Relaxed structures from a DFT study of Ta(NH2)(HI)I3 adsorbed on N-terminated ε-TaN(10-11)

They can include metastable forms and reference structures, such as a clean host or a free molecule. Learned potentials proposed many of the starting structures, and made any amorphous part.

A slab (H3I4N49Ta49), relaxed in rev-vdW-DF2 with the first 56 atoms held:
105
Lattice="10.7408 0 0 0 10.4199 0 0 0 27.5" pbc="T T F"
N 3.712 1.023 6
N 9.083 3.628 6
N 3.712 6.233 6
N 9.083 8.838 6
Ta 5.541 0 6.553
Ta 0.17 2.605 6.553
Ta 5.541 5.21 6.553
Ta 0.17 7.815 6.553
Ta 2.224 0 6.961
N 7.594 0.559 6.961
Ta 7.594 2.605 6.961
N 2.224 3.164 6.961
Ta 2.224 5.21 6.961
N 7.594 5.769 6.961
Ta 7.594 7.815 6.961
N 2.224 8.374 6.961
Ta 9.648 0 7.369
Ta 4.277 2.605 7.369
Ta 9.648 5.21 7.369
Ta 4.277 7.815 7.369
N 0.735 1.023 7.922
N 6.106 3.628 7.922
N 0.735 6.233 7.922
N 6.106 8.838 7.922
N 5.292 1.023 8.447
N 10.662 3.628 8.447
N 5.292 6.233 8.447
N 10.662 8.838 8.447
Ta 7.12 0 9
Ta 1.75 2.605 9
Ta 7.12 5.21 9
Ta 1.75 7.815 9
Ta 3.803 0 9.408
N 9.174 0.559 9.408
Ta 9.174 2.605 9.408
N 3.803 3.164 9.408
Ta 3.803 5.21 9.408
N 9.174 5.769 9.408
Ta 9.174 7.815 9.408
N 3.803 8.374 9.408
Ta 0.486 0 9.816
Ta 5.857 2.605 9.816
Ta 0.486 5.21 9.816
Ta 5.857 7.815 9.816
N 2.315 1.023 10.369
N 7.685 3.628 10.369
N 2.315 6.233 10.369
N 7.685 8.838 10.369
N 6.872 1.023 10.894
N 1.501 3.628 10.894
N 6.872 6.233 10.894
N 1.501 8.838 10.894
Ta 8.7 0 11.447
Ta 3.33 2.605 11.447
Ta 8.7 5.21 11.447
Ta 3.33 7.815 11.447
N 0.012 0.564 11.842
Ta 0.003 2.611 11.846
Ta 5.39 5.196 11.848
N 0.011 5.767 11.844
Ta 0.006 7.811 11.834
N 5.384 3.152 11.867
N 5.393 8.372 11.852
Ta 5.379 10.417 11.859
Ta 2.09 5.19 12.244
Ta 2.078 0.009 12.266
Ta 7.43 2.603 12.276
Ta 7.455 7.821 12.282
N 3.889 1.02 12.812
N 9.255 3.649 12.795
N 3.908 6.227 12.795
N 9.277 8.846 12.807
N 3.065 3.606 13.347
N 3.067 8.814 13.325
N 8.402 0.987 13.375
N 8.43 6.218 13.373
Ta 10.341 0.057 13.88
Ta 10.361 5.211 13.911
Ta 4.997 7.811 13.915
Ta 4.958 2.576 13.957
Ta 1.481 2.63 14.235
N 1.624 5.728 14.224
Ta 1.542 7.742 14.212
N 1.593 0.633 14.258
N 6.952 3.197 14.294
Ta 6.841 5.199 14.257
N 7.016 8.401 14.323
Ta 6.808 10.404 14.321
Ta 9.078 2.611 14.651
Ta 3.671 5.252 14.671
Ta 9.112 7.815 14.673
Ta 3.61 10.349 14.723
N 5.372 6.189 15.142
N 5.274 0.948 15.177
N 10.726 3.58 15.151
N 0.037 8.981 15.232
Ta 1.229 8.508 16.691
N 2.724 10.11 16.745
I 8.332 1.078 16.891
H 2.316 0.572 17.087
I 2.582 6.017 17.366
H 3.47 9.882 17.418
I 9.307 7.319 17.49
I 1.518 8.855 19.832
H 2.485 7.658 20.427

A slab (H3I4N49Ta49), relaxed in rev-vdW-DF2 with the first 56 atoms held:
105
Lattice="10.7408 0 0 0 10.4199 0 0 0 27.5" pbc="T T F"
N 3.712 1.023 6
N 9.083 3.628 6
N 3.712 6.233 6
N 9.083 8.838 6
Ta 5.541 0 6.553
Ta 0.17 2.605 6.553
Ta 5.541 5.21 6.553
Ta 0.17 7.815 6.553
Ta 2.224 0 6.961
N 7.594 0.559 6.961
Ta 7.594 2.605 6.961
N 2.224 3.164 6.961
Ta 2.224 5.21 6.961
N 7.594 5.769 6.961
Ta 7.594 7.815 6.961
N 2.224 8.374 6.961
Ta 9.648 0 7.369
Ta 4.277 2.605 7.369
Ta 9.648 5.21 7.369
Ta 4.277 7.815 7.369
N 0.735 1.023 7.922
N 6.106 3.628 7.922
N 0.735 6.233 7.922
N 6.106 8.838 7.922
N 5.292 1.023 8.447
N 10.662 3.628 8.447
N 5.292 6.233 8.447
N 10.662 8.838 8.447
Ta 7.12 0 9
Ta 1.75 2.605 9
Ta 7.12 5.21 9
Ta 1.75 7.815 9
Ta 3.803 0 9.408
N 9.174 0.559 9.408
Ta 9.174 2.605 9.408
N 3.803 3.164 9.408
Ta 3.803 5.21 9.408
N 9.174 5.769 9.408
Ta 9.174 7.815 9.408
N 3.803 8.374 9.408
Ta 0.486 0 9.816
Ta 5.857 2.605 9.816
Ta 0.486 5.21 9.816
Ta 5.857 7.815 9.816
N 2.315 1.023 10.369
N 7.685 3.628 10.369
N 2.315 6.233 10.369
N 7.685 8.838 10.369
N 6.872 1.023 10.894
N 1.501 3.628 10.894
N 6.872 6.233 10.894
N 1.501 8.838 10.894
Ta 8.7 0 11.447
Ta 3.33 2.605 11.447
Ta 8.7 5.21 11.447
Ta 3.33 7.815 11.447
N 5.386 3.181 11.822
Ta 0.021 7.802 11.848
N 0.008 0.556 11.859
Ta 0.016 2.597 11.857
Ta 5.379 5.213 11.854
N 0.02 5.759 11.861
N 5.382 8.363 11.862
Ta 5.399 10.406 11.863
Ta 7.449 2.602 12.24
Ta 2.069 0.001 12.273
Ta 2.073 5.211 12.279
Ta 7.441 7.805 12.256
N 3.907 1.026 12.811
N 9.274 3.628 12.801
N 3.886 6.236 12.819
N 9.274 8.83 12.789
N 8.422 6.212 13.322
N 8.42 0.997 13.363
N 3.032 3.59 13.377
N 3.046 8.824 13.369
Ta 10.322 0.011 13.936
Ta 4.971 2.628 13.87
Ta 10.352 5.217 13.936
Ta 4.982 7.797 13.935
N 6.973 3.212 14.17
N 1.596 0.598 14.295
Ta 1.455 2.594 14.287
Ta 6.888 5.212 14.267
N 1.611 5.812 14.295
Ta 1.486 7.813 14.269
N 7.003 8.329 14.307
Ta 6.944 10.333 14.286
Ta 9.087 7.847 14.599
Ta 3.673 0.02 14.654
Ta 9.013 2.665 14.681
Ta 3.73 5.187 14.67
N 5.49 1.035 15.134
N 10.691 3.584 15.163
N 5.384 6.161 15.156
N 10.74 8.797 15.159
Ta 4.809 1.904 16.739
N 3.261 0.411 16.789
H 2.279 0.685 16.908
I 7.511 3.097 17.245
I 2.955 4.08 17.196
H 3.458 10.045 17.42
I 6.331 9.904 17.746
I 4.74 1.821 19.794
H 3.846 3.118 20.309

A slab (H3I4N49Ta49), relaxed in rev-vdW-DF2 with the first 56 atoms held:
105
Lattice="10.7408 0 0 0 10.4199 0 0 0 27.5" pbc="T T F"
N 3.712 1.023 6
N 9.083 3.628 6
N 3.712 6.233 6
N 9.083 8.838 6
Ta 5.541 0 6.553
Ta 0.17 2.605 6.553
Ta 5.541 5.21 6.553
Ta 0.17 7.815 6.553
Ta 2.224 0 6.961
N 7.594 0.559 6.961
Ta 7.594 2.605 6.961
N 2.224 3.164 6.961
Ta 2.224 5.21 6.961
N 7.594 5.769 6.961
Ta 7.594 7.815 6.961
N 2.224 8.374 6.961
Ta 9.648 0 7.369
Ta 4.277 2.605 7.369
Ta 9.648 5.21 7.369
Ta 4.277 7.815 7.369
N 0.735 1.023 7.922
N 6.106 3.628 7.922
N 0.735 6.233 7.922
N 6.106 8.838 7.922
N 5.292 1.023 8.447
N 10.662 3.628 8.447
N 5.292 6.233 8.447
N 10.662 8.838 8.447
Ta 7.12 0 9
Ta 1.75 2.605 9
Ta 7.12 5.21 9
Ta 1.75 7.815 9
Ta 3.803 0 9.408
N 9.174 0.559 9.408
Ta 9.174 2.605 9.408
N 3.803 3.164 9.408
Ta 3.803 5.21 9.408
N 9.174 5.769 9.408
Ta 9.174 7.815 9.408
N 3.803 8.374 9.408
Ta 0.486 0 9.816
Ta 5.857 2.605 9.816
Ta 0.486 5.21 9.816
Ta 5.857 7.815 9.816
N 2.315 1.023 10.369
N 7.685 3.628 10.369
N 2.315 6.233 10.369
N 7.685 8.838 10.369
N 6.872 1.023 10.894
N 1.501 3.628 10.894
N 6.872 6.233 10.894
N 1.501 8.838 10.894
Ta 8.7 0 11.447
Ta 3.33 2.605 11.447
Ta 8.7 5.21 11.447
Ta 3.33 7.815 11.447
Ta 5.386 10.411 11.847
N 0.007 0.555 11.85
Ta 0.016 2.598 11.857
N 5.385 3.158 11.852
Ta 5.383 5.204 11.856
N 0.014 5.767 11.851
Ta 0.008 7.815 11.851
N 5.387 8.368 11.861
Ta 2.085 10.404 12.237
Ta 7.443 2.607 12.273
Ta 2.07 5.212 12.272
Ta 7.438 7.815 12.272
N 3.9 1.022 12.791
N 9.254 3.638 12.785
N 3.895 6.239 12.795
N 9.265 8.855 12.802
N 3.053 8.814 13.338
N 8.418 0.997 13.376
N 3.063 3.597 13.359
N 8.428 6.198 13.371
Ta 10.36 0.001 13.935
Ta 4.983 2.597 13.916
Ta 10.353 5.211 13.903
Ta 4.97 7.806 13.937
N 1.627 0.539 14.188
Ta 1.509 2.535 14.241
N 6.967 3.19 14.301
Ta 6.846 5.191 14.302
N 1.607 5.827 14.274
Ta 1.491 7.821 14.253
N 6.962 8.41 14.292
Ta 6.83 10.406 14.256
Ta 9.052 2.586 14.642
Ta 9.082 7.823 14.648
Ta 3.661 0.024 14.669
Ta 3.703 5.214 14.652
N 5.352 0.967 15.152
N 5.322 6.187 15.167
N 10.732 8.774 15.157
N 0.009 3.695 15.273
Ta 0.304 2.429 16.744
N 8.853 2.364 16.796
I 8.301 6.245 16.879
H 8.395 1.497 17.089
I 2.742 4.045 17.088
I 2.279 0.264 17.269
H 8.413 3.133 17.319
I 0.14 2.386 19.64
H 1.317 1.439 20.373

A slab (H3I4N49Ta49), relaxed in rev-vdW-DF2 with the first 56 atoms held:
105
Lattice="10.7408 0 0 0 10.4199 0 0 0 27.5" pbc="T T F"
N 3.712 1.023 6
N 9.083 3.628 6
N 3.712 6.233 6
N 9.083 8.838 6
Ta 5.541 0 6.553
Ta 0.17 2.605 6.553
Ta 5.541 5.21 6.553
Ta 0.17 7.815 6.553
Ta 2.224 0 6.961
N 7.594 0.559 6.961
Ta 7.594 2.605 6.961
N 2.224 3.164 6.961
Ta 2.224 5.21 6.961
N 7.594 5.769 6.961
Ta 7.594 7.815 6.961
N 2.224 8.374 6.961
Ta 9.648 0 7.369
Ta 4.277 2.605 7.369
Ta 9.648 5.21 7.369
Ta 4.277 7.815 7.369
N 0.735 1.023 7.922
N 6.106 3.628 7.922
N 0.735 6.233 7.922
N 6.106 8.838 7.922
N 5.292 1.023 8.447
N 10.662 3.628 8.447
N 5.292 6.233 8.447
N 10.662 8.838 8.447
Ta 7.12 0 9
Ta 1.75 2.605 9
Ta 7.12 5.21 9
Ta 1.75 7.815 9
Ta 3.803 0 9.408
N 9.174 0.559 9.408
Ta 9.174 2.605 9.408
N 3.803 3.164 9.408
Ta 3.803 5.21 9.408
N 9.174 5.769 9.408
Ta 9.174 7.815 9.408
N 3.803 8.374 9.408
Ta 0.486 0 9.816
Ta 5.857 2.605 9.816
Ta 0.486 5.21 9.816
Ta 5.857 7.815 9.816
N 2.315 1.023 10.369
N 7.685 3.628 10.369
N 2.315 6.233 10.369
N 7.685 8.838 10.369
N 6.872 1.023 10.894
N 1.501 3.628 10.894
N 6.872 6.233 10.894
N 1.501 8.838 10.894
Ta 8.7 0 11.447
Ta 3.33 2.605 11.447
Ta 8.7 5.21 11.447
Ta 3.33 7.815 11.447
Ta 0.015 7.806 11.847
N 0.014 0.553 11.851
Ta 0.013 2.599 11.856
N 5.385 3.162 11.851
Ta 5.378 5.209 11.851
N 0.017 5.763 11.861
N 5.377 8.37 11.85
Ta 5.386 10.412 11.857
Ta 7.455 7.799 12.237
Ta 2.073 0.002 12.273
Ta 7.44 2.607 12.272
Ta 2.068 5.21 12.272
N 3.884 1.033 12.785
N 9.266 3.634 12.795
N 3.895 6.25 12.802
N 9.27 8.837 12.791
N 8.423 6.209 13.338
N 8.433 0.992 13.359
N 3.058 3.593 13.371
N 3.048 8.812 13.376
Ta 4.982 2.606 13.903
Ta 10.34 5.201 13.937
Ta 4.989 7.817 13.935
Ta 10.353 10.412 13.916
N 6.997 8.354 14.188
Ta 6.879 10.35 14.241
N 1.596 0.585 14.301
Ta 1.475 2.586 14.302
N 6.978 3.222 14.274
Ta 6.861 5.215 14.254
N 1.591 5.805 14.292
Ta 1.46 7.801 14.256
Ta 3.711 5.218 14.648
Ta 3.682 10.402 14.642
Ta 9.074 2.609 14.652
Ta 9.031 7.839 14.669
N 10.692 3.583 15.167
N 5.362 6.17 15.157
N 10.723 8.782 15.152
N 5.38 1.09 15.274
Ta 5.674 10.244 16.744
N 3.482 10.184 16.796
I 2.929 3.643 16.88
I 8.113 1.439 17.088
H 3.02 9.32 17.093
H 3.046 0.538 17.316
I 7.649 8.079 17.268
I 5.509 10.201 19.639
H 6.686 9.257 20.377

A slab (H3I4N49Ta49), relaxed in rev-vdW-DF2 with the first 56 atoms held:
105
Lattice="10.7408 0 0 0 10.4199 0 0 0 27.5" pbc="T T F"
N 3.712 1.023 6
N 9.083 3.628 6
N 3.712 6.233 6
N 9.083 8.838 6
Ta 5.541 0 6.553
Ta 0.17 2.605 6.553
Ta 5.541 5.21 6.553
Ta 0.17 7.815 6.553
Ta 2.224 0 6.961
N 7.594 0.559 6.961
Ta 7.594 2.605 6.961
N 2.224 3.164 6.961
Ta 2.224 5.21 6.961
N 7.594 5.769 6.961
Ta 7.594 7.815 6.961
N 2.224 8.374 6.961
Ta 9.648 0 7.369
Ta 4.277 2.605 7.369
Ta 9.648 5.21 7.369
Ta 4.277 7.815 7.369
N 0.735 1.023 7.922
N 6.106 3.628 7.922
N 0.735 6.233 7.922
N 6.106 8.838 7.922
N 5.292 1.023 8.447
N 10.662 3.628 8.447
N 5.292 6.233 8.447
N 10.662 8.838 8.447
Ta 7.12 0 9
Ta 1.75 2.605 9
Ta 7.12 5.21 9
Ta 1.75 7.815 9
Ta 3.803 0 9.408
N 9.174 0.559 9.408
Ta 9.174 2.605 9.408
N 3.803 3.164 9.408
Ta 3.803 5.21 9.408
N 9.174 5.769 9.408
Ta 9.174 7.815 9.408
N 3.803 8.374 9.408
Ta 0.486 0 9.816
Ta 5.857 2.605 9.816
Ta 0.486 5.21 9.816
Ta 5.857 7.815 9.816
N 2.315 1.023 10.369
N 7.685 3.628 10.369
N 2.315 6.233 10.369
N 7.685 8.838 10.369
N 6.872 1.023 10.894
N 1.501 3.628 10.894
N 6.872 6.233 10.894
N 1.501 8.838 10.894
Ta 8.7 0 11.447
Ta 3.33 2.605 11.447
Ta 8.7 5.21 11.447
Ta 3.33 7.815 11.447
N 5.375 3.164 11.847
Ta 5.379 5.205 11.845
N 5.387 8.369 11.849
Ta 5.388 10.411 11.847
N 0.006 0.549 11.862
Ta 0.016 2.592 11.855
N 0.023 5.764 11.851
Ta 0.014 7.806 11.856
Ta 2.057 -0.001 12.26
Ta 7.448 2.596 12.256
Ta 2.088 5.209 12.275
Ta 7.45 7.821 12.265
N 3.903 1.023 12.798
N 9.271 3.629 12.799
N 3.903 6.226 12.822
N 9.27 8.836 12.809
N 8.444 6.22 13.341
N 3.028 8.822 13.314
N 8.423 1.003 13.362
N 3.054 3.597 13.425
Ta 4.97 2.585 13.9
Ta 10.362 5.205 13.911
Ta 4.951 7.857 13.906
Ta 10.336 10.4 13.941
N 6.97 3.172 14.231
Ta 6.901 5.188 14.212
N 1.611 0.565 14.32
Ta 1.466 2.576 14.261
N 1.619 5.798 14.286
Ta 1.492 7.815 14.268
N 6.975 8.418 14.259
Ta 6.869 10.408 14.263
Ta 3.716 0.007 14.595
Ta 9.048 2.662 14.68
Ta 3.649 5.261 14.706
Ta 9.036 7.808 14.702
N 0.009 3.587 15.145
N 5.359 0.94 15.163
N 5.435 6.34 15.198
N 10.729 8.76 15.156
H 5.359 2.898 16.14
N 4.718 3.72 16.144
H 3.923 3.409 16.726
Ta 5.982 5.401 16.807
I 8.025 3.292 17.328
I 3.11 6.155 17.445
I 8.027 7.409 17.419
I 5.662 4.971 19.801
H 7.027 4.267 20.409
